Relaxed structures: Ba3Ir4In4

One point defect at a time was put into Ba3Ir4In4: Ir-on-In antisite; Ir vacancy. The perfect cell has 33 atoms. Its lattice was held, and the atoms relaxed.

A neutral Ir-on-In antisite in Ba3Ir4In4 (I-42m), 33-atom cell, relaxed in r2SCAN:
33
Lattice="0 -8.2901 0 0 0 8.2901 -12.4352 -4.1451 -4.1451" pbc="T T T"
Ir -11.512 -5.08 -3.149
In -10.745 -10.795 -2.505
In -9.963 -6.622 -1.652
In -6.584 -9.934 -1.645
Ir -9.247 -9.242 -0.952
Ir -7.331 -7.318 -0.958
Ba -8.28 -4.127 -0.035
Ba -4.148 -8.219 0.074
Ba -4.04 -4.232 0.051
Ba -0.056 -4.151 0.053
Ir -7.331 -9.248 0.972
Ir -9.261 -7.323 0.967
Ir -1.042 -7.242 1.048
In -9.963 -9.942 1.669
In -6.692 -6.619 1.67
In -1.652 -1.639 1.652
In -10.842 -5.786 2.504
Ir -2.474 -5.799 2.492
In -5.768 -2.504 2.503
Ir -5.007 -5.153 3.137
Ir -3.146 -3.277 3.148
Ir -11.513 -11.439 3.21
Ba -0.034 -4.247 4.043
Ba -4.04 -8.239 4.058
Ba -0.056 -8.236 4.139
Ba -8.298 -4.164 4.125
Ba -8.279 -8.324 4.163
Ir -3.146 -5.142 5.014
Ir -5.11 -3.199 5.091
In -5.768 -5.787 5.786
In -2.516 -2.506 5.784
In -1.654 -6.639 6.652
Ir -1.032 -0.934 7.356

A neutral Ir-on-In antisite in Ba3Ir4In4 (I-42m), 33-atom cell, relaxed in PBEsol:
33
Lattice="0 -8.2233 0 0 0 8.2229 -12.335 -4.1117 -4.1114" pbc="T T T"
Ir -11.425 -5.034 -3.126
In -10.657 -10.698 -2.475
In -6.517 -9.861 -1.637
In -9.885 -6.564 -1.647
Ir -9.164 -9.167 -0.944
Ir -7.273 -7.262 -0.948
Ba -4.011 -4.193 0.041
Ba -8.214 -4.094 -0.039
Ba -4.118 -8.139 0.085
Ba -0.064 -4.11 0.064
Ir -7.273 -9.171 0.961
Ir -9.187 -7.267 0.957
Ir -1.023 -7.19 1.033
In -9.884 -9.87 1.66
In -6.642 -6.557 1.666
In -1.652 -1.621 1.653
Ir -2.45 -5.757 2.467
In -10.75 -5.745 2.478
In -5.726 -2.485 2.471
Ir -4.962 -5.117 3.106
Ir -3.117 -3.257 3.116
Ir -11.425 -11.349 3.189
Ba -4.011 -8.182 4.029
Ba -0.026 -4.215 4.008
Ba -8.213 -8.262 4.129
Ba -0.064 -8.158 4.113
Ba -8.233 -4.127 4.096
Ir -3.117 -5.107 4.967
Ir -5.06 -3.183 5.041
In -5.726 -5.752 5.738
In -2.48 -2.485 5.737
In -1.653 -6.571 6.602
Ir -1.022 -0.92 7.303

A neutral Ir vacancy in Ba3Ir4In4 (I-42m), 33-atom cell, relaxed in r2SCAN:
32
Lattice="0 -8.2901 0 0 0 8.2901 -12.4352 -4.1451 -4.1451" pbc="T T T"
Ir -11.477 -5.123 -3.237
In -10.575 -10.878 -2.588
In -6.699 -9.947 -1.657
In -9.977 -6.637 -1.657
Ir -9.293 -9.243 -0.953
Ir -7.331 -7.326 -0.956
Ba -12.416 -4.157 -0.184
Ba -4.133 -8.271 0.019
Ba -8.3 -4.162 0.001
Ba -4.195 -4.08 0.074
Ir -7.331 -9.246 0.965
Ir -9.238 -7.333 0.958
In -1.599 -1.83 1.537
In -9.977 -9.947 1.653
In -6.631 -6.625 1.665
In -10.796 -5.848 2.442
In -2.528 -5.691 2.599
In -5.799 -2.41 2.551
Ir -11.477 -11.527 3.167
Ir -5.122 -5.061 3.229
Ir -3.196 -3.092 3.239
Ba -12.416 -8.474 4.133
Ba -8.3 -8.29 4.128
Ba -8.21 -4.232 4.059
Ba -4.195 -8.216 4.21
Ba -0.026 -4.059 4.231
Ir -5.136 -3.148 5.142
Ir -3.196 -5.051 5.198
In -5.799 -5.739 5.88
In -2.555 -2.423 5.867
In -1.599 -6.753 6.46
Ir -0.92 -0.956 7.334

A neutral Ir vacancy in Ba3Ir4In4 (I-42m), 33-atom cell, relaxed in PBEsol:
32
Lattice="0 -8.2233 0 0 0 8.2229 -12.335 -4.1117 -4.1114" pbc="T T T"
Ir -11.399 -5.066 -3.2
In -10.518 -10.772 -2.549
In -6.643 -9.875 -1.652
In -9.901 -6.569 -1.643
Ir -9.217 -9.162 -0.939
Ir -7.278 -7.268 -0.947
Ba -12.31 -4.132 -0.151
Ba -4.113 -8.219 0.005
Ba -8.231 -4.126 0.007
Ba -4.154 -4.057 0.061
Ir -7.278 -9.171 0.955
Ir -9.165 -7.269 0.954
In -1.6 -1.794 1.542
In -9.901 -9.866 1.654
In -6.568 -6.568 1.655
In -10.701 -5.791 2.432
In -2.468 -5.692 2.531
In -5.754 -2.401 2.513
Ir -11.399 -11.423 3.157
Ir -5.062 -5.03 3.194
Ir -3.166 -3.096 3.207
Ba -8.146 -4.18 4.043
Ba -12.31 -8.374 4.091
Ba -8.231 -8.216 4.097
Ba -4.154 -8.163 4.166
Ba -0.023 -4.032 4.191
Ir -3.166 -5.016 5.127
Ir -5.09 -3.133 5.09
In -5.754 -5.711 5.822
In -2.525 -2.405 5.818
In -1.6 -6.681 6.429
Ir -0.922 -0.939 7.284
